Relaxed point defects in Si5O4Se6 (I-4)

Each is one defect in a periodic cell, named by the atoms that it adds and removes. Nearby atoms may have rearranged, and its site needn't be the most stable one. Unless it was free, the lattice is the bulk crystal's, which may come from another functional.

One Se vacancy (O16Se23Si20, charge +2), loosely relaxed in r2SCAN:
59
Lattice="-8.2526 -8.2526 0 8.2526 -8.2526 0 0 0 12.2862" pbc="T T T"
Se 1.416 -10.602 0.041
Se 5.977 -9.634 0.086
Se 2.309 -6.91 0.144
Se -2.294 -9.692 0.154
Se -1.393 -6.002 0.224
Si -0.223 -2.108 0.62
Se -6.918 -8.353 0.912
Si 0.071 -14.721 1.095
Si -0.375 -10.018 1.324
Si 0.446 -6.649 1.42
O -0.321 -2.948 1.962
O -0.695 -11.399 2.155
O 0.484 -13.78 2.289
O 0.797 -5.331 2.324
Se 0.063 -8.38 2.849
Si 0.134 -4.072 3.082
Si -0.075 -12.469 3.182
Se 4.127 -12.349 3.437
Se -4.108 -12.308 3.618
O -1.141 -4.58 3.902
O 1.15 -11.822 3.962
O 1.189 -3.315 4.03
O -1.182 -13.093 4.155
Si 2.452 -12.026 4.927
Si -2.414 -4.373 4.897
Si 2.431 -3.639 5.045
Si -2.462 -12.734 5.116
Se 2.599 -10.087 6.086
Se -2.564 -6.281 6.132
Se -1.896 -2.513 6.1
Se 1.928 -13.848 6.181
Se -5.528 -9.985 6.253
Se 5.447 -6.388 6.298
Se 1.725 -5.425 6.265
Se -1.806 -10.947 6.365
Si 4.446 -10.602 7.307
Si -4.402 -5.753 7.375
Si -3.738 -10.635 7.517
Si 3.604 -5.744 7.48
O 4.698 -9.279 8.234
O -4.694 -7.032 8.353
O 3.253 -7.036 8.416
O -3.442 -9.364 8.498
Se 4.16 -12.278 8.814
Se 4.037 -4.073 8.974
Si 3.978 -8.229 9.211
Si -4.088 -8.15 9.331
Se -0.039 -16.316 9.462
Se -0.047 -8.227 9.714
O 5.164 -7.572 10.132
O 2.936 -8.975 10.183
O -5.316 -8.736 10.256
O -3.01 -7.508 10.334
Si -6.775 -9.052 10.784
Si 6.497 -7.931 10.938
Si 1.649 -8.679 11.142
Si -1.69 -7.859 11.226
Se 1.179 -2.969 11.36
Se -1.575 -14.142 12.127

One Se vacancy (O16Se23Si20, charge -2), loosely relaxed in r2SCAN:
59
Lattice="-8.2526 -8.2526 0 8.2526 -8.2526 0 0 0 12.2862" pbc="T T T"
Se -2.118 -14.19 0.254
Se 1.561 -1.739 0.412
Si -0.329 -10.005 1.121
Si 0.477 -6.577 1.133
Si -0.093 -15.112 1.169
Si -0.43 -1.554 1.401
O 0.462 -13.733 2.009
O -0.637 -11.287 2.067
O 0.769 -5.289 2.082
O -0.713 -3.042 2.135
Se 0.062 -8.293 2.586
Si 0.009 -12.513 2.923
Se 7.604 -8.257 3.041
Si 0.056 -4.146 2.991
Se -3.974 -4.301 3.316
Se -4.055 -12.263 3.471
O 1.292 -11.9 3.718
O 1.187 -3.467 3.931
O -1.005 -4.922 3.958
O -1.081 -12.923 4.058
Si 2.537 -12.175 4.715
Si -2.329 -4.609 4.847
Si 2.455 -3.743 4.9
Si -2.397 -12.675 4.969
Se 2.742 -10.237 5.908
Se 1.929 -13.956 6
Se -2.595 -6.477 6.115
Se 5.623 -6.376 6.113
Se 1.892 -5.631 6.056
Se -1.796 -2.757 6.062
Se -5.68 -10.145 6.211
Se -1.944 -10.888 6.334
Si 4.532 -10.756 7.233
Si -4.466 -5.896 7.297
Si 3.763 -5.883 7.328
Si -3.905 -10.726 7.526
O 4.813 -9.452 8.151
O 3.456 -7.224 8.191
O -4.788 -7.151 8.255
O -3.719 -9.5 8.559
Se -4.139 -4.159 8.726
Se 4.017 -4.256 8.887
Si 4.189 -8.327 9.137
Si -4.218 -8.179 9.391
Se 0.1 -8.276 9.532
Se 0.131 -15.938 9.954
O 3.038 -9.04 10.034
O 5.286 -7.632 10.047
O -2.84 -7.514 9.975
O -5.247 -8.467 10.539
Si 1.78 -8.699 11.005
Si -1.611 -7.855 10.969
Si 6.525 -7.697 11.177
Si -6.451 -7.764 11.722
Se 1.491 -10.618 12.183
Se -2.233 -9.674 12.206
Se 6.069 -9.716 12.206
Se -1.323 -5.948 12.173
Se 2.408 -6.889 12.255

One Se vacancy (O16Se23Si20, charge +1, atomic moments summing to 0.5 μB), relaxed in r2SCAN:
59
Lattice="-8.2526 -8.2526 0 8.2526 -8.2526 0 0 0 12.2862" pbc="T T T"
Se -1.766 -14.2 0.134
Se 1.403 -10.606 0.051
Se 5.956 -9.634 0.092
Se 2.303 -6.91 0.115
Se -2.311 -9.701 0.152
Se -1.404 -6.004 0.173
Si -0.225 -2.032 0.65
Si 0.386 -14.375 0.763
Se -6.967 -8.39 0.927
Si -0.393 -10.007 1.33
Si 0.433 -6.635 1.377
O -0.35 -2.939 1.966
O 0.55 -13.687 2.22
O -0.714 -11.349 2.204
O 0.777 -5.32 2.282
Se 0.047 -8.344 2.828
Si -0.044 -12.477 3.149
Si 0.12 -4.063 3.054
Se 4.131 -12.354 3.44
Se -4.085 -12.332 3.588
O -1.133 -4.595 3.908
O 1.149 -11.8 3.981
O 1.2 -3.348 4.01
O -1.144 -13.105 4.141
Si 2.451 -12.032 4.93
Si -2.409 -4.389 4.898
Si 2.448 -3.675 5.01
Si -2.431 -12.757 5.082
Se 2.625 -10.103 6.109
Se -2.576 -6.31 6.125
Se -1.874 -2.547 6.126
Se 1.919 -13.863 6.174
Se -5.539 -10.031 6.234
Se 1.764 -5.472 6.227
Se -1.821 -10.956 6.346
Se 5.485 -6.41 6.267
Si 4.467 -10.631 7.337
Si -4.417 -5.784 7.378
Si -3.755 -10.67 7.509
Si 3.643 -5.786 7.456
O 4.724 -9.319 8.269
O -4.716 -7.066 8.345
O 3.293 -7.081 8.384
O -3.483 -9.398 8.494
Se 4.165 -12.321 8.829
Se 4.048 -4.117 8.951
Si 4.012 -8.247 9.234
Si -4.13 -8.187 9.34
Se -0.014 -16.123 9.652
Se -0.058 -8.264 9.705
O 2.927 -8.99 10.168
O 5.151 -7.569 10.168
O -5.333 -8.755 10.282
O -3.018 -7.535 10.305
Si -6.782 -9.005 10.915
Si 1.649 -8.693 11.134
Si 6.454 -7.804 11.087
Si -1.709 -7.879 11.21
Se 1.059 -2.948 11.301

One Se vacancy (O16Se23Si20, charge -1, atomic moments summing to 0.4 μB), loosely relaxed in r2SCAN:
59
Lattice="-8.2526 -8.2526 0 8.2526 -8.2526 0 0 0 12.2862" pbc="T T T"
Se -1.9 -14.216 0.177
Se 1.558 -1.809 0.248
Si 0.045 -15.073 1.147
Si -0.318 -10.021 1.11
Si 0.495 -6.615 1.138
Si -0.422 -1.651 1.312
O -0.625 -11.318 2.039
O 0.511 -13.728 2.051
O 0.802 -5.329 2.089
O -0.665 -3.1 2.078
Se 0.088 -8.329 2.585
Se 7.838 -8.292 2.902
Si 0.032 -12.487 2.955
Si 0.081 -4.189 2.99
Se -3.955 -4.29 3.333
Se -4.026 -12.177 3.517
O 1.315 -11.855 3.721
O -0.995 -4.939 3.949
O 1.196 -3.465 3.912
O -1.059 -12.855 4.107
Si 2.559 -12.13 4.725
Si -2.31 -4.628 4.856
Si 2.448 -3.727 4.913
Si -2.379 -12.596 5.025
Se 2.796 -10.194 5.902
Se 1.933 -13.904 6.009
Se 1.896 -5.648 6.012
Se -2.613 -6.491 6.125
Se 5.64 -6.312 6.141
Se -1.746 -2.789 6.077
Se -5.757 -10.147 6.256
Se -2.016 -10.819 6.457
Si 4.573 -10.744 7.223
Si -4.47 -5.873 7.306
Si 3.74 -5.876 7.318
Si -4.017 -10.709 7.622
O 4.861 -9.442 8.149
O 3.447 -7.237 8.158
O -4.817 -7.115 8.285
O -3.953 -9.522 8.73
Se -4.125 -4.133 8.722
Se 3.917 -4.283 8.92
Si 4.166 -8.338 9.104
Se 0.084 -8.285 9.503
Si -4.278 -8.099 9.459
Se 0.093 -16.036 9.875
O 3.025 -9.059 9.998
O 5.243 -7.634 10.049
O -2.851 -7.529 9.991
O -5.287 -8.149 10.69
Si 1.765 -8.719 10.968
Si -1.603 -7.875 10.965
Si 6.484 -7.777 11.127
Si -6.673 -7.875 11.678
Se 1.487 -10.633 12.151
Se 6.01 -9.757 12.206
Se -2.224 -9.696 12.198
Se 2.404 -6.918 12.224
Se -1.31 -5.981 12.187

One interstitial O atom (O17Se24Si20, charge -2), loosely relaxed in r2SCAN:
61
Lattice="-8.2526 -8.2526 0 8.2526 -8.2526 0 0 0 12.2862" pbc="T T T"
Se 1.418 -10.512 0.016
Se -2.307 -9.737 0.047
Se 5.894 -9.819 0.077
Se -1.637 -5.976 0.079
O -3.129 -3.772 1.138
Si 0.352 -14.786 1.171
Si 0.255 -6.548 1.22
Si -0.43 -1.684 1.224
Si -0.4 -9.946 1.268
O 0.678 -13.497 2.095
O -0.655 -11.234 2.224
O 0.603 -5.269 2.159
O -0.574 -2.907 2.254
Se -0.026 -16.454 2.641
Se 4.314 -12.148 2.693
Se -0.016 -8.244 2.709
Si 0.119 -12.365 3.099
Si -0.06 -4.144 3.129
Se -4.053 -12.423 3.517
O 1.318 -11.721 3.923
O -1.245 -4.767 3.989
O 1.156 -3.567 4.043
O -1.017 -13.036 4.054
Si -2.79 -4.385 4.586
Si 2.723 -12.053 4.799
Si -2.324 -12.761 4.972
Si 2.461 -3.819 4.955
Se -2.858 -6.368 5.876
Se -1.995 -2.659 5.995
Se 1.738 -13.782 6.128
Se -5.527 -10.145 6.131
Se -1.778 -10.926 6.208
Se 2.572 -10.115 6.156
Se 5.667 -6.415 6.181
Se 1.911 -5.636 6.197
Si -4.587 -5.858 7.231
Si 4.441 -10.672 7.29
Si -3.704 -10.69 7.381
Si 3.821 -5.85 7.39
O -4.812 -7.142 8.239
O -3.426 -9.402 8.328
O 4.782 -9.443 8.331
O 3.494 -7.119 8.337
Se -4.117 -4.175 8.73
Se -4.064 -12.391 8.844
Si 4.105 -8.313 9.241
Si -4.161 -8.247 9.194
Se -0.102 -8.295 9.607
Se 8.171 -8.272 9.567
O -5.324 -8.949 10.073
O 2.895 -8.935 10.11
O 5.207 -7.659 10.214
O -3.064 -7.593 10.182
Si -6.622 -8.636 11.008
Si 1.614 -8.621 11.054
Si 6.519 -7.972 11.138
Si -1.76 -7.876 11.117
Se -1.474 -14.226 12.226
Se -6.01 -6.811 12.227
Se 2.168 -6.786 12.284
Se 1.398 -2.262 12.255

One interstitial O atom (O17Se24Si20, charge -1, atomic moments summing to 0.6 μB), loosely relaxed in r2SCAN:
61
Lattice="-8.2526 -8.2526 0 8.2526 -8.2526 0 0 0 12.2862" pbc="T T T"
Se 1.433 -10.528 0.036
Se -2.304 -9.743 0.017
Se 5.964 -9.7 0.034
Se 2.198 -6.8 0.013
Se -1.564 -6.023 0.021
Si 0.415 -14.778 1.177
Si 0.284 -6.568 1.221
Si -0.357 -1.655 1.206
Si -0.408 -9.963 1.25
O -3.587 -4.053 1.458
O 0.721 -13.482 2.107
O 0.609 -5.27 2.142
O -0.697 -11.251 2.2
O -0.611 -2.919 2.177
Se -0.049 -8.257 2.703
Se -8.192 -8.209 2.661
Se 4.262 -11.814 3.045
Si 0.058 -12.379 3.087
Si -0.033 -4.118 3.078
Se 4.172 -4.201 3.46
O -1.075 -13.113 3.992
O 1.191 -11.694 3.985
O -1.206 -4.738 3.972
O 1.164 -3.516 3.989
Si -2.624 -4.367 4.749
Si -2.375 -12.82 4.924
Si 2.553 -11.996 4.898
Si 2.461 -3.818 4.912
Se -2.862 -6.391 5.822
Se 1.732 -13.824 6.114
Se -5.524 -10.155 6.102
Se 5.6 -6.468 6.136
Se -1.907 -2.648 6.123
Se -1.794 -10.998 6.165
Se 2.583 -10.044 6.192
Se 1.872 -5.624 6.158
Si -4.573 -5.855 7.215
Si -3.711 -10.738 7.348
Si 4.444 -10.673 7.332
Si 3.774 -5.871 7.361
O -4.772 -7.167 8.174
O -3.424 -9.443 8.288
O 3.447 -7.145 8.313
O 4.788 -9.441 8.358
Se -4.125 -4.203 8.725
Se 4.158 -4.171 8.822
Si -4.135 -8.272 9.147
Si 4.104 -8.29 9.245
Se -0.044 -8.301 9.607
Se 8.208 -8.242 9.569
O -5.308 -8.929 10.044
O -3.025 -7.609 10.113
O 2.945 -8.94 10.158
O 5.225 -7.587 10.171
Si -6.578 -8.602 11.008
Si 1.645 -8.644 11.086
Si -1.74 -7.904 11.069
Si 6.543 -7.883 11.082
Se -5.953 -6.768 12.216
Se 1.45 -2.252 12.232
Se -1.442 -14.204 12.262

One interstitial Se atom (O16Se25Si20, charge -2), relaxed in r2SCAN:
61
Lattice="-8.2526 -8.2526 0 8.2526 -8.2526 0 0 0 12.2862" pbc="T T T"
Se 1.589 -2.053 0.045
Se 1.891 -10.79 0.171
Si 0.289 -14.545 1.127
Si 0.498 -6.659 1.209
Si -0.298 -1.523 1.184
O 0.452 -13.224 2.047
O 0.697 -5.203 1.975
O -0.559 -2.831 2.114
Si -1.656 -9.506 2.159
Se -0.055 -16.264 2.609
O -1.082 -11.028 2.573
Se 0.277 -8.281 2.736
Si 0.003 -4.114 2.925
Si -0.196 -12.217 3.139
Se -3.416 -8.767 3.102
Se 3.995 -12.314 3.337
Se 4.08 -4.366 3.493
O -1.243 -4.755 3.728
O 1.099 -3.57 3.984
O -1.15 -13.167 4.076
O 1.012 -11.668 4.072
Si -2.501 -4.483 4.716
Si 2.371 -11.974 4.893
Si 2.382 -3.904 4.916
Si -2.477 -12.892 4.974
Se -2.645 -6.376 5.949
Se -1.861 -2.661 5.956
Se -5.635 -10.252 6.128
Se 2.67 -10.088 6.125
Se 1.908 -13.816 6.169
Se -1.916 -11.094 6.245
Se 5.509 -6.531 6.196
Se 1.757 -5.705 6.17
Si 4.551 -10.674 7.266
Si -4.373 -5.8 7.294
Si -3.837 -10.816 7.395
Si 3.657 -5.929 7.385
O 4.898 -9.377 8.18
O -4.591 -7.102 8.242
O -3.541 -9.519 8.312
O 3.369 -7.228 8.309
Se -4.005 -4.104 8.757
Se 4 -4.242 8.869
Si -3.982 -8.251 9.205
Si 4.19 -8.314 9.187
Se -8.126 -8.151 9.577
Se 0.28 -8.522 9.691
O -2.706 -7.715 10.002
O 5.378 -7.539 9.965
O 3.227 -9.066 10.193
O -5.156 -8.713 10.207
Si -1.482 -8.138 11.031
Si 6.623 -7.785 10.978
Si -6.46 -8.406 11.114
Si 1.958 -9.032 11.268
Se -1.506 -14.075 12.101
Se -2.008 -9.991 12.168
Se 6.054 -9.606 12.231
Se 2.385 -6.932 12.283
Se -5.999 -6.511 12.284
Se -1.367 -6.234 12.266

One interstitial Se atom (O16Se25Si20, charge -1, atomic moments summing to 0.6 μB), loosely relaxed in r2SCAN:
61
Lattice="-8.2526 -8.2526 0 8.2526 -8.2526 0 0 0 12.2862" pbc="T T T"
Se -5.992 -6.581 0.049
Se 1.574 -2.096 0.054
Se 1.925 -10.411 0.391
Si 0.523 -6.597 1.099
Si 0.292 -14.616 1.167
Si -0.321 -1.571 1.187
Si -1.516 -9.57 2.038
O 0.665 -5.259 2.031
O 0.48 -13.284 2.075
O -0.6 -2.894 2.091
Se 0.548 -8.484 2.391
O -1.034 -11.091 2.491
Se -0.076 -16.333 2.637
Si -0.034 -4.138 2.952
Si -0.193 -12.277 3.147
Se -2.998 -8.533 3.157
Se 3.963 -12.374 3.376
Se 4.055 -4.293 3.492
O -1.27 -4.789 3.758
O 1.065 -3.564 3.988
O -1.186 -13.181 4.069
O 0.995 -11.687 4.079
Si -2.522 -4.505 4.753
Si 2.342 -12.004 4.929
Si 2.351 -3.881 4.928
Si -2.508 -12.888 4.974
Se -2.668 -6.376 6.022
Se -1.882 -2.67 5.966
Se -5.652 -10.225 6.128
Se 2.647 -10.103 6.137
Se 1.858 -13.836 6.203
Se -1.928 -11.095 6.241
Se 5.468 -6.539 6.167
Se 1.735 -5.693 6.169
Si 4.531 -10.692 7.276
Si -4.426 -5.808 7.333
Si -3.853 -10.812 7.39
Si 3.638 -5.927 7.38
O 4.884 -9.391 8.186
O -3.546 -9.521 8.314
O 3.36 -7.227 8.315
O -4.642 -7.114 8.277
Se -4.042 -4.106 8.787
Se 3.981 -4.239 8.86
Si -4.008 -8.267 9.212
Si 4.202 -8.308 9.175
Se -8.113 -8.156 9.582
Se 0.268 -8.49 9.672
O -2.721 -7.718 9.999
O 5.383 -7.543 9.969
O 3.22 -9.045 10.198
O -5.148 -8.751 10.239
Si -1.509 -8.13 11.026
Si 6.633 -7.801 10.976
Si -6.467 -8.449 11.126
Si 1.962 -8.776 11.224
Se -1.491 -14.114 12.136
Se -2.03 -10.036 12.105
Se 2.405 -6.676 12.138
Se 6.052 -9.63 12.211
Se -1.405 -6.225 12.272

One interstitial Si atom (O16Se24Si21, charge +2), relaxed in r2SCAN:
61
Lattice="-8.2526 -8.2526 0 8.2526 -8.2526 0 0 0 12.2862" pbc="T T T"
Se -2.497 -9.568 0.013
Se 2.041 -6.707 0.101
Se -1.803 -6.044 0.098
Se 1.577 -2.32 0.125
Se 6.093 -9.645 0.16
Si 0.57 -14.801 1.259
Si -0.506 -9.951 1.255
Si 0.186 -6.552 1.324
Si -0.253 -1.633 1.345
Si -3.34 -7.62 1.537
O 0.812 -13.432 2.103
O -0.781 -11.279 2.122
O 0.479 -5.253 2.204
O -0.637 -2.885 2.305
Se -8.001 -8.185 2.774
Se -0.424 -8.226 2.754
Si 0.003 -12.385 3.043
Si -0.053 -4.087 3.203
Se 4.083 -12.307 3.49
Se 4.145 -4.247 3.462
O -1.097 -13.163 3.92
O 1.077 -11.603 3.959
O -1.214 -4.767 4.08
O 1.167 -3.532 4.072
Si -2.375 -12.854 4.898
Si 2.344 -11.961 4.934
Si -2.525 -4.482 5.011
Si 2.493 -3.824 4.971
Se 1.698 -13.829 6.076
Se -1.753 -10.987 6.064
Se -5.48 -10.129 6.091
Se 5.655 -6.478 6.146
Se -2.825 -6.446 6.104
Se 2.61 -10.089 6.185
Se 1.922 -5.603 6.255
Se -1.928 -2.727 6.307
Si -3.64 -10.709 7.291
Si -4.679 -5.883 7.309
Si 3.864 -5.842 7.401
Si 4.384 -10.752 7.459
O -3.354 -9.375 8.202
O -4.979 -7.228 8.199
O 3.55 -7.103 8.387
O 4.694 -9.504 8.458
Se 3.929 -12.496 8.847
Se -3.969 -12.364 8.813
Si -4.172 -8.304 9.079
Si 4.158 -8.261 9.32
Se -0.039 -8.14 9.55
Se -8.132 -8.363 9.617
O -3.073 -7.502 9.989
O -5.168 -9.074 10.099
O 5.365 -7.653 10.206
O 2.958 -8.789 10.287
Si -1.781 -7.819 10.883
Si -6.449 -8.778 11.057
Si 1.6 -8.531 11.109
Si 6.695 -7.933 11.094
Se -1.143 -14.222 12.178
Se 1.252 -10.467 12.252
Se -5.717 -6.873 12.267

One interstitial Si atom (O16Se24Si21, charge +1, atomic moments summing to 0.5 μB), loosely relaxed in r2SCAN:
61
Lattice="-8.2526 -8.2526 0 8.2526 -8.2526 0 0 0 12.2862" pbc="T T T"
Se 6.037 -9.64 0.124
Se 1.514 -2.29 0.101
Se -2.628 -9.691 0.168
Se -1.91 -5.946 0.173
Si 0.506 -14.779 1.229
Si -0.58 -9.998 1.162
Si 0.11 -6.445 1.167
Si -0.309 -1.623 1.321
Si -3.006 -7.696 1.708
O 0.79 -13.441 2.115
O -0.715 -11.252 2.173
O 0.51 -5.235 2.155
O -0.665 -2.879 2.29
Se -0.476 -8.177 2.608
Se -8.098 -8.169 2.751
Si 0.026 -12.382 3.072
Si -0.043 -4.088 3.153
Se 4.152 -4.217 3.447
Se 4.093 -12.344 3.525
O -1.1 -13.143 3.941
O 1.105 -11.663 4.033
O 1.172 -3.526 4.033
O -1.188 -4.771 4.058
Si -2.386 -12.836 4.9
Si 2.486 -3.821 4.945
Si 2.384 -11.999 4.992
Si -2.481 -4.485 5.01
Se -1.778 -10.993 6.109
Se -5.506 -10.145 6.108
Se 5.632 -6.479 6.12
Se 1.785 -13.855 6.175
Se 2.639 -10.115 6.233
Se -2.733 -6.43 6.153
Se 1.906 -5.622 6.203
Se -1.88 -2.702 6.276
Si -3.678 -10.729 7.328
Si -4.568 -5.871 7.392
Si 3.835 -5.859 7.375
Si 4.452 -10.74 7.47
O -3.388 -9.418 8.254
O -4.845 -7.188 8.312
O 3.528 -7.131 8.341
O 4.762 -9.475 8.443
Se -4.019 -12.405 8.821
Se -4.203 -4.208 8.899
Si -4.096 -8.316 9.193
Si 4.151 -8.261 9.305
Se -0.016 -8.207 9.29
Se 0.072 -0.082 9.615
O -5.192 -9.033 10.15
O -2.951 -7.626 10.102
O 5.331 -7.606 10.191
O 2.963 -8.824 10.251
Si 1.515 -8.537 10.929
Si -1.584 -7.92 10.952
Si -6.488 -8.703 11.078
Si 6.651 -7.89 11.096
Se -1.282 -14.196 12.233
Se 1.191 -10.449 12.16
Se 1.942 -6.688 12.213
Se -5.836 -6.823 12.262

O in place of one Si atom (O17Se24Si19, charge -2), loosely relaxed in r2SCAN:
60
Lattice="-8.2526 -8.2526 0 8.2526 -8.2526 0 0 0 12.2862" pbc="T T T"
Se 1.529 -10.553 0.003
Se -2.217 -9.823 0.035
Se 5.931 -9.408 0.101
Se -6.026 -6.955 0.238
O 0.497 -15.495 0.862
Si 0.335 -6.572 1.183
Si -0.41 -1.588 1.219
Si -0.305 -10.043 1.251
O 0.574 -5.237 2.08
O -0.568 -11.286 2.22
O -0.719 -2.899 2.166
O 1.233 -13.388 2.488
Se -7.967 -8.098 2.503
Se 0.023 -8.269 2.651
Si -0.067 -4.09 3.017
Si 0.198 -12.446 3.125
Se 4.131 -4.194 3.373
Se 3.982 -12.364 3.509
O -1.089 -13.122 3.931
O -1.221 -4.762 3.929
O 1.117 -3.507 3.951
O 0.948 -11.512 4.315
Si -2.385 -12.818 4.816
Si 2.439 -3.817 4.845
Si -2.501 -4.445 4.888
Si 2.325 -11.954 5.029
Se 5.577 -6.471 6.028
Se -1.86 -10.989 6.095
Se -5.584 -10.18 6.083
Se -2.697 -6.38 6.075
Se 1.855 -5.639 6.088
Se -1.8 -2.691 6.177
Se 1.824 -13.798 6.281
Se 2.724 -10.101 6.291
Si -3.76 -10.777 7.316
Si 3.772 -5.914 7.285
Si 4.579 -10.708 7.437
Si -4.479 -5.83 7.384
O 3.458 -7.229 8.185
O -3.488 -9.481 8.266
O -4.745 -7.152 8.284
O 4.906 -9.434 8.384
Se 4.148 -4.234 8.774
Se -3.997 -4.184 8.882
Si -4.162 -8.344 9.197
Si 4.166 -8.263 9.223
Se -0.014 -8.339 9.612
Se -0.081 -16.246 9.729
O -5.351 -8.971 10.068
O 2.986 -8.939 10.103
O 5.213 -7.48 10.117
O -3.019 -7.721 10.151
Si 1.712 -8.659 11.07
Si -6.613 -8.599 11.06
Si -1.714 -7.997 11.08
Si 6.449 -7.405 11.231
Se -1.509 -6.059 12.236
Se 1.292 -2.311 12.158
Se -1.811 -13.775 12.252
Se 2.248 -6.786 12.263

O in place of one Si atom (O17Se24Si19, charge -4), loosely relaxed in r2SCAN:
60
Lattice="-8.2526 -8.2526 0 8.2526 -8.2526 0 0 0 12.2862" pbc="T T T"
Se -2.167 -9.809 0.004
O 0.12 -15.854 0.108
Se -2.278 -13.865 0.072
Se 1.626 -10.524 0.139
Se 2.38 -6.723 0.087
Si 0.363 -6.522 1.128
Si -0.365 -1.611 1.078
Si -0.283 -9.981 1.264
Se 0.104 -16.09 1.954
O 0.555 -5.192 2.056
O -0.644 -2.805 2.203
O -0.608 -11.18 2.276
O 1.157 -13.291 2.563
Se -0.016 -8.175 2.656
Si -0.122 -4.077 3.001
Si 0.1 -12.364 3.182
Se 3.982 -4.255 3.44
Se 3.833 -12.394 3.49
O -1.369 -4.75 3.792
O -1.209 -13.058 3.927
O 0.989 -3.638 4.097
O 0.836 -11.492 4.433
Si -2.495 -12.824 4.842
Si -2.611 -4.45 4.805
Si 2.327 -3.935 4.959
Si 2.237 -11.984 5.079
Se -2.762 -6.377 6.014
Se -2.028 -10.989 6.115
Se 5.579 -6.492 6.058
Se -1.873 -2.717 6.108
Se -5.759 -10.322 6.226
Se 1.849 -5.794 6.196
Se 2.703 -10.132 6.35
Se 1.757 -13.815 6.356
Si -3.887 -10.853 7.41
Si 3.798 -5.994 7.383
Si -4.506 -5.861 7.403
Si 4.568 -10.763 7.48
O -4.72 -7.208 8.244
O -3.599 -9.558 8.308
O 3.542 -7.319 8.273
O 4.94 -9.517 8.435
Se 4.151 -4.324 8.875
Se -3.978 -4.246 8.915
Si -4.197 -8.36 9.266
Si 4.335 -8.299 9.333
Se 0.101 -15.934 9.689
Se 0.173 -8.318 9.699
O -2.82 -7.819 9.943
O -5.402 -8.969 10.09
O 5.456 -7.515 10.092
O 3.159 -8.931 10.267
Si -1.662 -7.985 11.051
Si 1.867 -8.622 11.203
Si -6.51 -8.201 11.243
Si 6.712 -7.425 11.341
Se -5.14 -6.699 12.079
Se 5.992 -9.602 12.175
Se -1.48 -6.015 12.179
Se 1.46 -2.167 12.161

O in place of one Si atom (O17Se24Si19, charge -1, atomic moments summing to 0.6 μB), loosely relaxed in r2SCAN:
60
Lattice="-8.2526 -8.2526 0 8.2526 -8.2526 0 0 0 12.2862" pbc="T T T"
Se 1.526 -10.55 0.031
Se -2.231 -9.768 0.045
Se 2.263 -6.784 0.012
Se 5.942 -9.5 0.076
Se -6.196 -6.851 0.17
O 0.336 -15.557 0.711
Si 0.352 -6.556 1.216
Si -0.382 -1.592 1.244
Si -0.313 -10.006 1.265
O 0.598 -5.213 2.102
O -0.601 -11.277 2.198
O -0.701 -2.876 2.208
O 0.961 -13.53 2.301
Se 0.156 -16.225 2.443
Se 0.023 -8.248 2.693
Si 0.127 -12.482 3.071
Si -0.047 -4.08 3.054
Se 4.117 -4.161 3.425
Se 4.037 -12.381 3.498
O -1.127 -13.098 3.955
O -1.198 -4.772 3.951
O 1.123 -3.473 3.985
O 1.029 -11.62 4.18
Si -2.406 -12.792 4.867
Si -2.483 -4.475 4.907
Si 2.433 -3.791 4.894
Si 2.365 -11.986 4.999
Se -1.844 -10.97 6.135
Se -5.575 -10.147 6.12
Se 5.564 -6.454 6.078
Se -2.687 -6.387 6.115
Se 1.838 -5.616 6.123
Se 2.695 -10.103 6.239
Se -1.835 -2.692 6.174
Se 1.834 -13.817 6.254
Si -3.748 -10.749 7.341
Si 3.75 -5.881 7.319
Si 4.54 -10.692 7.42
Si -4.488 -5.83 7.389
O 3.433 -7.182 8.243
O -3.463 -9.462 8.297
O -4.758 -7.145 8.306
O 4.865 -9.408 8.363
Se 4.115 -4.195 8.804
Se -4.033 -4.161 8.867
Si -4.123 -8.312 9.216
Si 4.149 -8.249 9.229
Se -0.033 -16.43 9.624
Se 0.028 -8.299 9.615
O -5.283 -8.949 10.128
O -2.972 -7.666 10.142
O 5.245 -7.482 10.113
O 3.016 -8.927 10.158
Si 1.722 -8.65 11.103
Si -6.58 -8.619 11.066
Si -1.675 -7.959 11.079
Si 6.541 -7.665 11.107
Se -1.59 -13.934 12.144
Se -1.467 -6.028 12.248
Se 1.378 -2.287 12.25

O in place of one Si atom (O17Se24Si19, charge -3, atomic moments summing to 0.6 μB), loosely relaxed in r2SCAN:
60
Lattice="-8.2526 -8.2526 0 8.2526 -8.2526 0 0 0 12.2862" pbc="T T T"
Se -2.069 -13.994 0.084
Se -2.226 -9.697 0.053
Se -5.267 -6.984 0.106
Se 2.322 -6.693 0.083
Se 1.558 -10.461 0.202
Si -0.347 -1.615 1.064
Si 0.333 -6.429 1.15
Si -0.345 -9.888 1.321
Se 0.183 -16.005 1.81
O 0.555 -5.086 2.046
O 1.083 -13.177 2.344
O -0.6 -2.69 2.293
O -0.685 -11.066 2.357
Se -0.064 -8.062 2.678
Si -0.103 -4.004 3.046
Si 0.077 -12.322 3.128
Se 3.817 -12.333 3.498
Se 3.995 -4.222 3.461
O -1.369 -4.687 3.789
O -1.204 -13.081 3.873
O 1.006 -3.609 4.155
O 0.827 -11.538 4.419
Si -2.463 -12.834 4.829
Si -2.617 -4.423 4.803
Si 2.355 -3.91 5
Si 2.225 -11.975 5.09
Se 5.589 -6.501 6.036
Se -2.752 -6.383 5.952
Se -1.947 -11.02 6.118
Se 1.862 -5.765 6.232
Se -1.909 -2.719 6.151
Se 1.777 -13.852 6.309
Se -5.68 -10.305 6.276
Se 2.655 -10.169 6.41
Si -4.494 -5.92 7.347
Si -3.792 -10.863 7.428
Si 3.819 -6.007 7.378
Si 4.533 -10.797 7.51
O -4.707 -7.279 8.183
O 3.554 -7.328 8.274
O -3.478 -9.582 8.36
O 4.889 -9.574 8.5
Se -3.992 -4.327 8.885
Se 4.216 -4.346 8.868
Si -4.16 -8.385 9.237
Si 4.301 -8.317 9.346
Se 0.13 -16.1 9.566
Se 0.119 -8.318 9.695
O -2.907 -7.707 10.021
O -5.348 -8.952 10.111
O 5.451 -7.543 10.09
O 3.119 -8.892 10.304
Si -1.676 -7.921 11.05
Si 1.807 -8.599 11.213
Si -6.57 -8.359 11.208
Si 6.769 -7.561 11.226
Se -1.473 -5.94 12.138
Se 1.417 -2.287 12.104
O 0.162 -15.95 12.222
Se 6.002 -9.634 12.166
